Relaxed crystal structures

Na4SnO3 (Cc), relaxed in r2SCAN+rVV10:
{"group": "Cc", "cell": {"a": 5.759, "b": 16.515, "c": 5.825, "beta": 109.99}, "sites": [["Na", "4a", 0, 0.0339, 0], ["Na", "4a", 0.018, 0.4561, 0.0315], ["Na", "4a", 0.0194, 0.2465, 0.0061], ["Na", "4a", 0.4699, 0.3582, 0.0591], ["Sn", "4a", 0.0204, 0.3571, 0.5041], ["O", "4a", 0.2236, 0.3397, 0.2835], ["O", "4a", 0.2539, 0.4343, 0.742], ["O", "4a", 0.2771, 0.062, 0.7896]]}

SnOF2 (C2/c), relaxed in r2SCAN+rVV10:
{"group": "C2/c", "cell": {"a": 8.514, "b": 5.261, "c": 7.065, "beta": 138.38}, "sites": [["Sn", "4a", 0, 0, 0], ["O", "4e", 0, 0.1434, 0.25], ["F", "8f", 0.3229, 0.1793, 0.2461]]}

Sn(SO4)Cl2 (P4/n), relaxed in r2SCAN+rVV10:
{"group": "P4/n", "origin": 2, "cell": {"a": 6.569, "c": 7.959}, "sites": [["Sn", "2c", 0.25, 0.25, 0.104], ["S", "2a", 0.25, 0.75, 0], ["Cl", "2c", 0.25, 0.25, 0.3912], ["Cl", "2c", 0.25, 0.25, 0.813], ["O", "8g", 0.2807, 0.5731, 0.1117]]}

Sn(SO4)I2 (P4/nmm), relaxed in r2SCAN+rVV10:
{"group": "P4/nmm", "origin": 2, "cell": {"a": 6.707, "c": 9.095}, "sites": [["Sn", "2c", 0.25, 0.25, 0.0845], ["S", "2a", 0.75, 0.25, 0], ["I", "2c", 0.25, 0.25, 0.378], ["I", "2c", 0.25, 0.25, 0.7889], ["O", "8i", 0.25, 0.574, 0.0978]]}

TiSnO3 (R-3), relaxed in LDA:
{"group": "R-3", "cell": {"a": 5.022, "c": 19.923}, "sites": [["Sn", "6c", 0, 0, 0.1094], ["Ti", "6c", 0, 0, 0.3303], ["O", "18f", 0.3555, -0.0014, 0.0531]]}

SnPO3F3 (P2/c), relaxed in r2SCAN+rVV10:
{"group": "P2/n", "cell": {"a": 4.983, "b": 7.842, "c": 5.696, "beta": 96.56}, "sites": [["Sn", "2a", 0, 0, 0], ["P", "2e", 0.25, 0.34, 0.25], ["O", "2e", 0.25, 0.904, 0.25], ["O", "4g", 0.1871, 0.2416, 0.0258], ["F", "2f", 0.25, 0.9178, 0.75], ["F", "4g", 0.48, 0.4646, 0.2224]]}

Sn(SO4)Br2 (P-1), relaxed in r2SCAN+rVV10:
{"group": "P-1", "cell": {"a": 6.644, "b": 6.67, "c": 7.975, "alpha": 89.97, "beta": 108.33, "gamma": 90.01}, "sites": [["Sn", "2i", 0.2868, 0.2496, 0.1045], ["S", "2i", 0.2541, 0.7498, 0.0005], ["Br", "2i", 0.4005, 0.2502, 0.4257], ["Br", "2i", 0.1611, 0.2494, 0.7788], ["O", "2i", 0.3128, 0.5729, 0.1175], ["O", "2i", 0.2861, 0.9258, 0.1185], ["O", "2i", 0.9674, 0.2634, 0.1165], ["O", "2i", 0.6146, 0.2361, 0.1182]]}

NaSnO(PO4) (C2/c), relaxed in LDA:
{"group": "C2/c", "cell": {"a": 6.679, "b": 8.644, "c": 7.072, "beta": 114.56}, "sites": [["Na", "4e", 0, 0.1618, 0.25], ["Sn", "4b", 0.5, 0, 0.5], ["P", "4e", 0, 0.1802, 0.75], ["O", "4e", 0.5, 0.0892, 0.75], ["O", "8f", 0.1721, 0.0728, 0.909], ["O", "8f", 0.3935, 0.2178, 0.3623]]}
